Relaxed structures: amorphous SiO2/HfO2 with an oxide layer of 75% Ac and 25% Ti

Each slab has the added oxide between SiO2 below and HfO2 above. Learned potentials melted, quenched and relaxed it. DFT then relaxed only its middle, for up to 12 steps.

A slab (Ac6Hf24O109Si24Ti2), relaxed in r2SCAN:
165
Lattice="10.5 0 0 0 10.5 0 0 0 30" pbc="T T F"
O 3.003 5.303 5.461
O 2.218 7.992 5.494
O 0.328 6.162 5.694
O 0.389 10.054 5.731
O 3.007 0.001 6.024
O 3.948 2.685 6.014
Si 1.937 6.441 5.999
O 8.006 0.011 6.152
O 5.602 4.932 6.241
O 9.13 8.247 6.22
Si 4.059 4.326 6.307
Si 1.809 9.397 6.256
O 8.254 5.712 6.458
Si 9.46 9.825 6.515
Si 9.542 6.713 6.572
Si 3.913 1.186 6.733
O 5.473 0.71 6.889
Si 6.841 5.403 7.238
Si 6.946 0.243 7.395
O 2.064 6.485 7.624
O 3.537 4.511 7.787
O 1.465 8.93 7.819
O 9.767 10.467 8.005
O 6.519 6.773 8.061
O 10.076 6.903 8.098
O 3.166 1.264 8.179
O 7.665 1.368 8.346
O 7.048 4.171 8.293
O 6.835 9.361 8.265
Si 1.074 7.456 8.459
Si 9.141 1.09 9.021
Si 6.793 7.977 9.12
O 10.055 2.446 9.257
Si 3.563 4.065 9.299
O 4.94 3.239 9.531
O 2.093 3.413 9.45
Si 2.996 0.619 9.67
Si 6.478 3.73 9.723
O 3.755 9.712 9.693
Si 0.606 3.333 10.069
O 10.461 4.81 10.103
O 1.073 7.339 10.051
O 8.068 7.798 10.136
O 3.766 5.354 10.23
O 5.562 8.036 10.182
O 1.453 0.468 10.291
O 8.879 0.424 10.441
O 7.173 2.636 10.741
O 6.843 4.955 10.818
Si 0.452 6.101 10.917
Si 4.366 8.809 10.931
O 3.388 1.583 10.996
O 3.275 7.642 11.37
Si 1.841 1.397 11.646
O 0.919 2.762 11.579
Si 3.328 6.06 11.589
Si 8.489 7.704 11.737
O 1.747 5.613 11.796
O 9.774 6.651 11.822
Si 7.253 3.804 11.933
Si 8.559 0.075 11.983
O 9.351 9.104 12.131
O 4.388 9.629 12.272
O 7.089 10.443 12.525
O 8.617 3.633 12.768
O 9.439 1.095 12.915
O 6.011 3.662 12.937
O 4.192 5.681 12.875
O 7.477 7.431 12.902
O 1.823 0.761 13.077
Ac 1.322 8.79 13.194
Ac 4.942 1.016 13.58
Si 8.88 2.349 13.811
O 3.669 3.319 13.768
Si 4.817 4.429 13.758
Ac 1.413 4.319 14.183
O 1.22 6.731 14.168
O 7.521 1.89 14.531
O 10.041 2.773 14.829
Ac 7.658 8.652 15.071
O 5.374 4.954 15.156
O 10.408 8.87 15.214
O 3.246 0.188 15.402
O 6.041 10.488 15.62
O 8.167 6.384 15.926
O 0.198 5.216 16.06
Hf 0.639 7.178 16.134
Ac 0.919 0.998 16.173
O 2.24 3.173 16.197
O 2.6 7.424 16.212
Ti 6.638 5.664 16.414
O 5.706 7.357 16.435
Hf 7.14 1.654 16.544
O 5.1 2.312 16.522
O 7.674 3.676 16.626
Hf 4.444 0.212 16.947
O 8.566 0.246 16.992
Ti 9.469 4.157 16.96
Hf 3.624 3.293 17.508
Hf 3.973 7.274 17.513
O 10.136 2.651 17.682
O 3.49 5.29 17.987
O 3.633 9.228 17.984
O 0.497 10.069 18.016
O 3.104 1.358 18.088
O 6.226 0.668 18.193
O 6.249 5.415 18.197
O 0.58 7.327 18.164
O 9.498 5.079 18.493
O 8.377 8.024 18.709
Hf 9.077 9.809 18.809
Hf 1.645 9.01 19.251
O 2.936 7.378 19.395
O 2.308 3.446 19.508
O 4.99 2.901 19.572
Hf 9.681 6.811 19.72
O 7.61 2.99 19.821
Hf 6.437 4.633 19.949
Hf 2.817 5.469 19.934
Hf 6.402 1.369 20.029
Hf 3.129 1.668 20.136
Ac 10.07 3.222 20.077
O 10.42 8.698 20.157
O 8.189 0.317 20.346
O 1.635 0.34 20.396
O 4.658 0.456 20.626
O 4.676 5.4 20.638
O 0.877 5.547 20.561
O 8.162 5.569 20.6
O 6.394 1.7 22.25
O 2.897 6.947 22.237
O 9.904 6.948 22.234
O 6.401 6.951 22.236
O 2.897 1.7 22.253
O 9.895 1.702 22.25
O 2.9 4.418 22.436
O 6.399 4.421 22.429
O 9.899 4.42 22.434
O 2.898 9.672 22.441
O 6.397 9.674 22.445
O 9.9 9.674 22.438
Hf 1.149 0.289 22.732
Hf 4.648 0.289 22.737
Hf 8.149 0.289 22.734
Hf 1.15 5.535 22.717
Hf 4.649 5.537 22.715
Hf 8.149 5.538 22.715
Hf 2.899 2.953 23.835
Hf 6.398 2.956 23.83
Hf 9.897 2.954 23.832
Hf 2.898 8.196 23.825
Hf 6.399 8.198 23.826
Hf 9.901 8.197 23.822
O 1.144 1.655 24.207
O 4.65 1.658 24.21
O 8.146 1.66 24.206
O 8.146 4.104 24.249
O 1.149 6.899 24.193
O 4.652 6.904 24.188
O 8.151 6.905 24.188
O 1.149 4.098 24.25
O 4.65 4.102 24.251
O 1.149 9.341 24.254
O 4.645 9.345 24.259
O 8.152 9.346 24.255

A slab (Ac6Hf24O109Si24Ti2), relaxed in r2SCAN:
165
Lattice="10.5 0 0 0 10.5 0 0 0 29" pbc="T T F"
O 5.545 3.432 5.02
O 0.218 3.483 5.015
O 7.656 1.917 5.089
O 2.867 2.865 5.053
O 0.972 0.906 5.152
O 0.403 8.743 5.209
O 8.999 10.304 5.208
O 10.279 6.094 5.326
O 8.203 4.44 5.424
Si 1.363 2.436 5.542
Si 7.058 3.302 5.637
O 2.228 7.192 5.738
Si 0.024 10.211 5.73
Si 9.795 4.607 5.776
Si 4.264 2.882 5.899
Si 0.621 7.326 5.949
O 6.435 10.212 5.949
Si 7.805 0.562 5.953
O 4.045 9.175 6.199
O 4.459 1.349 6.428
Si 3.308 7.849 6.747
Si 5.028 10.358 6.732
O 4.31 6.599 7.037
O 1.403 2.57 7.164
O 6.815 3.069 7.207
O 4.238 3.925 7.157
O 10.083 4.404 7.387
O 0.079 10.281 7.367
O 8.265 0.832 7.498
O 0.199 7.421 7.533
O 2.075 5.135 7.568
Si 3.682 5.298 7.79
Si 1.043 3.939 7.963
O 2.537 8.238 8.136
O 5.268 10.115 8.311
Si 9.358 0.05 8.42
O 8.674 9.075 8.622
Si 7.222 2.889 8.73
Si 1.081 7.95 8.806
O 7.908 4.119 9.423
O 3.964 5.263 9.371
O 6.566 1.694 9.543
O 0.894 3.475 9.482
O 0.859 9.289 9.684
Si 5.766 0.094 9.793
O 0.701 6.776 9.821
O 9.692 0.687 9.853
O 7.827 6.908 9.967
Si 8.086 8.512 10.039
O 6.781 9.444 10.283
Si 8.074 5.411 10.624
Si 3.421 5.821 10.822
O 3.234 7.374 10.84
Si 10.414 9.992 10.841
O 4.761 0.446 10.95
O 2.988 2.7 11.04
Si 1.586 3.384 10.96
O 1.869 5.073 11.143
O 9.593 5.399 11.194
O 9.196 8.924 11.156
Si 0.53 6.205 11.327
O 6.881 4.992 11.571
O 4.345 5.164 11.94
Ac 5.161 2.81 12.045
O 0.809 10.435 12.033
O 0.464 3.015 12.053
Ac 2.955 9.23 12.307
O 0.922 7.006 12.61
O 5.514 7.792 12.898
Ti 5.758 6.1 13
Si 0.409 3.307 13.672
O 6.937 3.259 13.94
O 9.502 4.04 13.976
O 1.7 4.221 14.047
O 4.151 2.399 14.141
O 7.415 5.877 14.078
O 2.014 8.871 14.4
Si 7.983 4.398 14.501
O 4.721 5.826 14.484
O 0.835 2.022 14.583
Ac 2.315 6.434 15.076
Ti 2.707 2.813 15.169
O 6.431 10.063 15.431
Ac 0.842 10.336 15.76
Ac 6.069 2.106 15.902
Ac 6.015 7.324 15.88
O 7.985 4.309 16.126
O 8.656 0.767 16.247
O 2.884 1.284 16.239
O 3.219 4.178 16.235
O 8.525 8.478 16.197
O 3.752 7.893 16.316
Si 7.769 9.911 16.278
O 2.137 6.25 17.879
O 7.363 6.393 17.908
O 2.086 9.756 17.917
O 7.348 9.863 17.912
O 7.348 2.642 18.01
O 4.729 2.668 18
O 9.867 6.263 18.018
O 9.878 2.79 18.097
O 4.724 6.229 18.081
O 4.633 9.835 18.14
O 9.93 9.801 18.13
O 2.183 2.803 18.229
Hf 8.556 4.517 18.161
Hf 3.282 1.02 18.347
Hf 3.32 4.527 18.333
Hf 3.391 8.038 18.276
Hf 8.688 7.965 18.347
Hf 8.683 1.106 18.455
Hf 0.757 6.258 19.548
Hf 5.992 2.75 19.606
Hf 0.748 2.832 19.628
O 7.158 4.532 19.645
Hf 6.039 6.288 19.589
Hf 0.803 9.735 19.624
Hf 5.979 9.797 19.625
O 7.178 8.084 19.738
O 1.884 0.962 19.827
O 1.909 4.61 19.85
O 1.895 7.995 19.757
O 7.173 0.985 19.863
O 4.635 4.468 20.008
O 9.857 4.544 19.987
O 4.647 8.013 20.015
O 9.874 7.996 20.028
O 4.612 1.064 20.051
O 9.895 1.055 20.076
O 0.516 2.776 21.716
O 5.765 2.775 21.715
O 0.518 6.276 21.718
O 5.768 6.277 21.717
O 0.517 9.775 21.716
O 5.767 9.775 21.717
O 3.238 2.774 21.911
O 8.489 2.773 21.91
O 3.238 6.272 21.912
O 8.489 6.272 21.912
O 3.239 9.771 21.912
O 8.488 9.773 21.912
Hf 4.352 1.023 22.199
Hf 9.602 1.023 22.199
Hf 4.352 4.522 22.2
Hf 9.604 4.522 22.2
Hf 4.353 8.022 22.201
Hf 9.603 8.024 22.2
Hf 1.766 2.771 23.3
Hf 7.016 2.771 23.3
Hf 1.766 6.271 23.302
Hf 7.017 6.271 23.302
Hf 1.767 9.77 23.302
Hf 7.017 9.771 23.3
O 0.471 1.025 23.673
O 2.912 1.021 23.722
O 5.72 1.026 23.673
O 8.162 1.021 23.723
O 0.47 4.525 23.674
O 2.913 4.521 23.726
O 5.721 4.525 23.672
O 8.162 4.521 23.724
O 0.47 8.027 23.676
O 2.911 8.019 23.725
O 5.72 8.025 23.675
O 8.161 8.02 23.724

A slab (Ac6Hf24O109Si24Ti2), relaxed in r2SCAN:
165
Lattice="10.5 0 0 0 10.5 0 0 0 30" pbc="T T F"
O 1.528 5.65 5.404
O 10.086 7.745 5.503
O 4.692 8.739 5.544
O 2.357 2.89 5.605
O 7.409 8.107 5.591
O 2.846 0.21 5.652
O 0.362 1.265 5.679
O 3.949 4.829 6.028
O 2.122 8.178 6.023
Si 0.961 7.053 6.085
O 8.904 10.155 6.072
Si 1.901 1.433 6.167
Si 2.369 4.428 6.158
Si 8.849 8.543 6.224
O 8.444 2.309 6.304
O 6.804 4.389 6.317
Si 3.306 9.261 6.251
Si 5.981 8.136 6.355
Si 9.491 1.085 6.524
Si 5.364 5.053 6.798
O 5.612 6.641 6.838
Si 8.04 3.655 7.128
O 9.398 4.539 7.379
O 1.598 4.3 7.614
O 0.579 6.617 7.602
O 6.166 9.104 7.662
O 1.927 1.31 7.8
O 8.875 8.168 7.798
O 3.611 9.394 7.85
O 9.86 1.13 8.111
Si 0.256 5.11 8.117
O 5.057 4.369 8.229
O 7.438 3.297 8.605
Si 4.966 9.235 8.741
Si 0.757 1.27 8.916
Si 6.1 3.891 9.374
Si 9.133 8.243 9.417
O 0.602 2.78 9.488
O 5.139 0.02 9.701
O 4.853 7.921 9.688
O 0.624 5.235 9.782
O 0.195 7.893 9.784
O 8.844 9.733 9.992
O 0.771 0.257 10.155
O 6.447 5.224 10.226
O 8.344 7.079 10.222
O 5.319 2.928 10.386
Si 1.188 3.759 10.591
O 2.536 7.172 10.647
O 2.78 3.799 10.675
Si 0.943 6.831 10.714
Si 3.965 7.822 11.037
Si 9.876 10.49 11.04
Si 4.762 0.205 11.274
O 8.7 4.109 11.287
Ti 7.8 5.67 11.274
O 9.332 1.449 11.529
Si 4.068 3.034 11.463
O 3.731 1.418 11.569
O 3.882 9.338 11.675
O 0.547 3.416 12.02
O 0.537 6.253 12.097
O 6.106 0.32 12.158
Si 9.438 2.941 12.231
O 4.639 6.879 12.164
O 10.18 9.409 12.182
O 4.243 3.797 12.812
O 7.074 6.114 12.94
O 6.236 8.596 13.346
Si 5.795 7.052 13.357
Ac 2.47 5.461 13.585
Si 6.58 10.189 13.619
O 8.937 3.088 13.707
Ti 9.74 9.294 13.998
O 8.146 10.276 13.991
O 2.056 7.597 14.375
Ac 3.426 9.397 14.648
O 0.653 10.332 14.598
O 5.014 6.768 14.722
O 5.666 0.274 14.781
O 9.579 7.782 14.825
O 0.923 4.944 15.255
Ac 8.571 4.797 15.407
Si 0.83 0.425 16.134
O 0.555 2.006 16.181
O 2.405 0.134 16.394
Ac 0.989 7.307 16.656
O 3.348 7.934 16.738
Hf 1.267 3.733 16.838
O 6.858 5.975 16.776
Hf 5.246 7.217 16.836
O 7.292 3.373 16.988
O 10.301 10.006 17.001
Ac 6.931 0.851 17.103
O 3.091 4.508 17.122
O 5.811 9.022 17.117
O 10.082 4.714 17.383
Hf 6.888 4.721 18.44
Ac 3.495 9.932 18.576
O 5.178 1.179 18.673
O 4.915 6.336 18.689
O 1.335 8.652 18.775
O 8.664 0.737 18.884
O 1.397 3.554 18.901
O 1.433 0.852 18.955
O 1.5 6.054 18.961
O 8.506 6.111 18.992
Hf 10.372 10.116 19.134
Hf 3.308 4.746 19.171
O 5.28 3.842 19.315
O 8.248 3.628 19.515
Hf 10.111 4.727 19.475
O 6.658 8.424 20.174
O 9.924 8.533 20.336
Hf 4.952 2.08 20.448
Hf 1.535 7.416 20.422
O 3.393 8.389 20.433
Hf 8.625 1.941 20.528
Hf 1.562 2.119 20.503
Hf 8.293 7.346 20.539
O 3.225 3.287 20.57
Hf 5.088 7.26 20.563
O 10.324 3.21 20.807
O 3.354 0.817 20.915
O 3.28 5.945 20.914
O 10.305 0.692 20.969
O 6.771 1.258 20.994
O 6.709 5.962 21.02
O 10.306 6.056 20.996
O 1.524 1.954 22.633
O 5.025 1.953 22.635
O 8.528 1.955 22.634
O 1.528 7.202 22.632
O 5.026 7.203 22.63
O 8.526 7.205 22.632
O 1.53 4.676 22.828
O 5.028 4.676 22.829
O 8.528 4.678 22.828
O 1.532 9.928 22.83
O 5.029 9.926 22.83
O 8.528 9.928 22.829
Hf 3.281 0.541 23.12
Hf 6.779 0.542 23.119
Hf 10.28 0.541 23.117
Hf 3.279 5.791 23.116
Hf 6.778 5.792 23.116
Hf 10.279 5.791 23.115
Hf 1.529 3.205 24.217
Hf 5.029 3.206 24.219
Hf 8.529 3.206 24.217
Hf 1.53 8.455 24.216
Hf 5.028 8.454 24.217
Hf 8.527 8.455 24.216
O 3.276 1.913 24.589
O 6.778 1.913 24.589
O 10.279 1.909 24.589
O 3.279 4.354 24.646
O 6.779 4.353 24.643
O 10.279 4.351 24.64
O 3.28 7.162 24.586
O 6.777 7.162 24.587
O 10.277 7.159 24.587
O 3.279 9.603 24.648
O 6.778 9.602 24.645
O 10.279 9.599 24.64

A slab (Ac6Hf24O109Si24Ti2), relaxed in r2SCAN:
165
Lattice="10.5 0 0 0 10.5 0 0 0 30" pbc="T T F"
O 2.196 9.582 5.396
O 3.457 1.497 5.536
O 4.907 9.695 5.555
O 2.229 6.995 5.681
O 3.56 4.339 5.778
O 10.252 8.343 5.912
Si 3.481 10.419 5.967
Si 1.383 8.343 6.115
O 7.583 8.795 6.166
Si 2.72 5.62 6.445
Si 3.714 2.834 6.465
Si 6.082 9.27 6.631
O 10.402 2.577 6.676
O 9.355 0.16 6.751
O 1.267 4.969 6.766
Si 9.071 9.065 6.822
O 5.261 2.635 6.986
O 6.335 0.138 7.447
Si 0.986 3.529 7.44
Si 9.438 1.567 7.532
O 5.471 8.047 7.495
O 2.467 2.821 7.562
O 3.37 10.364 7.607
O 7.912 2.169 7.685
O 3.667 6.087 7.692
O 1.453 8.596 7.721
Si 6.341 1.71 7.802
O 9.073 8.654 8.411
Si 4.519 7.212 8.504
Si 2.511 9.425 8.625
O 0.241 3.894 8.813
O 10.253 1.353 8.926
O 9.43 6.233 9.152
O 3.45 8.221 9.215
O 6.024 1.977 9.372
O 5.326 6.529 9.708
Si 9.055 7.696 9.708
O 1.781 10.291 9.757
Si 10.216 4.958 9.916
Si 0.816 1.078 10.075
O 1.781 2.346 10.302
O 7.556 7.782 10.332
O 3.667 4.141 10.604
O 1.253 5.15 10.622
Si 6.282 1.614 10.935
Si 6.231 7.134 10.947
O 10.083 8.05 10.925
Si 2.124 3.781 10.993
O 9.287 4.371 11.047
O 5.364 0.3 11.153
O 7.851 1.387 11.273
O 10.488 0.758 11.411
Ti 5.049 4.498 11.761
O 6.471 5.752 11.768
O 5.299 8.198 11.75
O 5.806 2.856 11.911
Si 9.008 0.748 12.227
Si 4.982 9.743 12.327
O 8.636 9.679 12.377
Si 9.664 8.435 12.519
O 1.877 3.38 12.573
Ac 2.449 7.465 12.573
O 3.42 9.772 12.714
O 3.896 5.327 12.864
O 0.555 8.915 13.221
Ac 8.741 4.88 13.281
O 8.963 7.223 13.254
O 0.93 5.71 13.487
O 5.992 10.101 13.519
O 9.429 1.411 13.596
Ac 1.417 0.848 13.799
Si 1.443 4.264 13.93
O 5.64 4.822 14.451
O 3.707 7.056 14.63
O 0.322 3.423 14.692
Si 4.093 5.467 14.7
O 2.812 4.274 14.84
O 7.802 3.537 15.143
Si 6.321 9.836 15.077
O 6.853 8.346 15.402
O 2.857 1.537 15.607
O 7.384 0.414 15.734
Si 6.419 4.112 15.73
O 4.995 10.089 15.989
O 0.481 0.184 16.148
O 5.437 2.933 16.318
O 4.18 5.315 16.416
Ac 8.969 8.988 16.534
Ac 9.454 2.35 16.568
O 6.927 5.36 16.684
Hf 3.401 3.385 16.762
Ac 4.887 7.625 17.074
Hf 2.134 0.65 17.247
Hf 5.859 0.887 17.389
O 1.63 2.597 17.609
O 9.287 7.022 17.891
O 3.185 9.488 17.896
O 3.961 1.717 17.968
O 7.351 2.068 18.015
O 6.864 9.584 17.985
O 9.355 4.335 18.054
Ti 8.004 5.613 18.169
O 3.334 4.171 18.766
O 10.016 9.455 18.796
O 6.65 7.037 18.872
O 3.098 7.188 19.077
O 10.15 2.009 19.237
O 6.699 4.415 19.264
O 5.627 0.714 19.492
O 2.064 0.546 19.685
Hf 3.113 2.326 19.784
Hf 10.004 7.447 19.772
Hf 2.999 9.077 19.843
Hf 6.811 2.409 19.911
Hf 10.112 4.043 19.939
O 0.803 5.828 19.905
Hf 6.737 9.546 19.967
Hf 2.87 5.524 20.123
O 8.732 5.812 20.117
Hf 10.063 0.34 20.185
O 8.085 0.597 20.346
Hf 6.518 5.926 20.529
O 1.538 3.366 20.622
O 1.202 8.482 20.622
O 4.902 8.768 20.563
O 4.845 2.883 20.668
O 8.364 8.386 20.664
O 8.445 3.228 20.757
O 4.66 5.984 20.845
O 3.101 9.831 22.25
O 3.104 4.582 22.269
O 6.606 4.584 22.268
O 10.105 4.583 22.268
O 6.604 9.831 22.252
O 10.105 9.832 22.25
O 3.109 2.058 22.458
O 6.608 2.06 22.46
O 10.106 2.061 22.459
O 3.106 7.306 22.453
O 6.606 7.305 22.452
O 10.105 7.305 22.451
Hf 1.356 8.423 22.735
Hf 4.856 8.422 22.734
Hf 8.356 8.421 22.735
Hf 1.358 3.174 22.755
Hf 4.857 3.174 22.755
Hf 8.357 3.176 22.754
Hf 3.107 0.584 23.838
Hf 6.608 0.586 23.839
Hf 10.107 0.586 23.838
Hf 3.106 5.843 23.849
Hf 6.605 5.842 23.849
Hf 10.106 5.841 23.848
O 1.354 4.55 24.223
O 8.354 4.55 24.224
O 4.856 4.55 24.223
O 1.357 9.797 24.203
O 4.855 9.797 24.201
O 8.359 9.795 24.203
O 1.357 1.736 24.274
O 4.859 1.735 24.277
O 8.357 1.734 24.276
O 1.355 6.991 24.268
O 4.856 6.992 24.27
O 8.355 6.991 24.27

A slab (Ac6Hf24O109Si24Ti2), relaxed in r2SCAN:
165
Lattice="10.5 0 0 0 10.5 0 0 0 30" pbc="T T F"
O 2.8 1.732 5.368
O 3.78 4.45 5.461
O 2.109 9.531 5.601
O 5.702 6.305 5.716
O 2.849 6.98 5.793
Si 4.111 5.93 6.112
Si 3.501 2.99 6.15
O 8.087 7.658 6.186
Si 2.239 0.499 6.299
Si 1.842 8.138 6.442
O 0.204 7.961 6.498
O 4.866 2.257 6.64
O 8.111 5.045 6.589
Si 7.133 6.383 6.588
O 0.777 1.049 6.725
O 9.102 10.183 6.704
O 8.94 2.442 7.013
Si 9.228 8.556 6.956
Si 9.775 1.052 7.313
O 2.535 3.349 7.415
O 3.264 0.193 7.58
Si 8.142 3.76 7.614
O 4.159 5.885 7.736
O 6.579 3.515 7.892
O 2.259 8.384 8.011
Si 5.511 2.351 8.115
O 6.653 6.576 8.13
O 4.837 8.443 8.144
O 8.918 8.432 8.546
Si 3.508 9.333 8.474
Si 5.133 6.892 8.579
O 6.283 1.079 8.76
O 9.939 0.973 8.932
Si 2.794 3.078 8.984
O 8.663 4.085 9.125
O 4.367 2.756 9.183
O 1.778 1.937 9.5
O 2.512 4.335 9.988
O 3.624 9.782 9.99
Si 0.543 1.061 10.111
Si 8.479 8.548 10.117
Si 6.978 0.801 10.218
O 4.863 6.731 10.161
O 8.084 10.122 10.278
Si 7.835 3.867 10.519
O 6.583 4.884 10.537
O 7.248 7.569 10.488
O 0.999 10.118 10.532
O 7.485 2.277 10.682
Si 6.234 6.396 11.055
O 5.855 0.142 11.182
O 9.6 8.067 11.239
Ac 1.94 8.157 11.295
O 10.293 1.783 11.396
Si 4.271 10.454 11.351
O 3.655 1.415 11.631
Si 2.479 4.51 11.618
O 8.707 4.377 11.79
O 2.167 5.997 12.017
O 1.357 3.577 12.315
O 3.83 3.944 12.345
O 3.887 9.353 12.434
O 6.075 6.545 12.609
Si 0.346 2.443 12.753
Si 4.224 2.439 12.777
O 5.809 2.442 12.947
Ti 9.553 7.695 13.113
Si 8.812 4.48 13.399
O 0.766 8.423 13.541
O 0.978 1.347 13.755
O 9.768 3.189 13.759
O 9.466 5.907 13.805
O 8.32 8.388 14.009
Ac 5.52 8.357 14.078
O 3.536 1.873 14.154
O 7.49 4.138 14.292
O 6.365 0.198 14.412
Ti 6.889 1.91 14.366
O 3.141 7.649 14.633
Si 2.214 1.184 14.807
Si 1.8 8.531 14.859
O 2.255 10.084 15.084
O 8.408 1.292 15.422
O 6.127 2.344 15.935
Hf 6.399 4.601 16
O 0.986 7.762 16.026
O 6.21 6.626 16.071
O 1.93 2.009 16.171
Ac 2.668 5.741 16.226
Hf 6.958 0.164 16.479
O 4.547 4.299 16.524
O 5.467 9.317 16.467
Ac 10.012 2.447 16.714
Ac 9.341 7.021 16.799
O 8.245 9.262 16.989
O 0.533 4.744 17.082
O 7.964 4.47 17.205
Hf 5.556 7.817 17.755
O 3.754 7.061 17.935
Ac 3.631 2.447 18.068
O 7.044 0.87 18.382
O 3.337 0.171 18.48
O 9.9 0.756 18.528
O 2.741 4.884 18.729
O 6.781 6.407 18.744
O 10.152 8.51 18.665
O 9.797 6.024 19.033
Hf 8.578 9.685 19.02
Hf 0.766 4.569 19.112
O 6.681 8.919 19.105
O 1.353 2.622 19.16
Hf 7.805 4.635 19.29
O 9.447 3.381 19.495
O 6.363 3.259 19.585
Hf 3.309 6.504 19.951
O 4.59 8.198 20.035
O 1.923 8.112 20.11
Hf 3.184 9.773 20.145
Hf 6.597 1.448 20.248
Hf 10.445 1.595 20.187
Hf 10.422 7.468 20.353
Hf 6.647 7.418 20.572
O 8.561 8.294 20.618
O 4.906 0.555 20.725
O 8.457 0.664 20.708
O 1.33 5.766 20.717
O 1.433 0.358 20.768
O 5.017 5.868 20.801
O 8.082 5.767 20.869
O 3.181 4.129 22.407
O 6.681 4.128 22.409
O 10.181 4.13 22.41
O 3.182 9.377 22.407
O 6.681 9.378 22.408
O 10.18 9.38 22.406
O 3.182 1.405 22.603
O 6.682 1.406 22.605
O 10.181 1.406 22.604
O 3.182 6.656 22.605
O 6.683 6.655 22.604
O 10.183 6.657 22.601
Hf 1.431 0.293 22.889
Hf 4.932 0.292 22.892
Hf 8.43 0.294 22.891
Hf 1.431 5.543 22.892
Hf 4.931 5.543 22.892
Hf 8.432 5.543 22.892
Hf 3.182 2.879 23.99
Hf 6.681 2.88 23.992
Hf 10.182 2.879 23.992
Hf 3.182 8.129 23.992
Hf 6.683 8.128 23.991
Hf 10.182 8.128 23.99
O 1.431 1.732 24.415
O 4.931 1.733 24.416
O 8.432 1.734 24.417
O 1.435 4.173 24.364
O 4.928 4.174 24.365
O 8.428 4.175 24.366
O 1.431 6.983 24.417
O 4.932 6.983 24.416
O 8.434 6.982 24.417
O 1.43 9.424 24.363
O 4.931 9.423 24.365
O 8.43 9.423 24.364
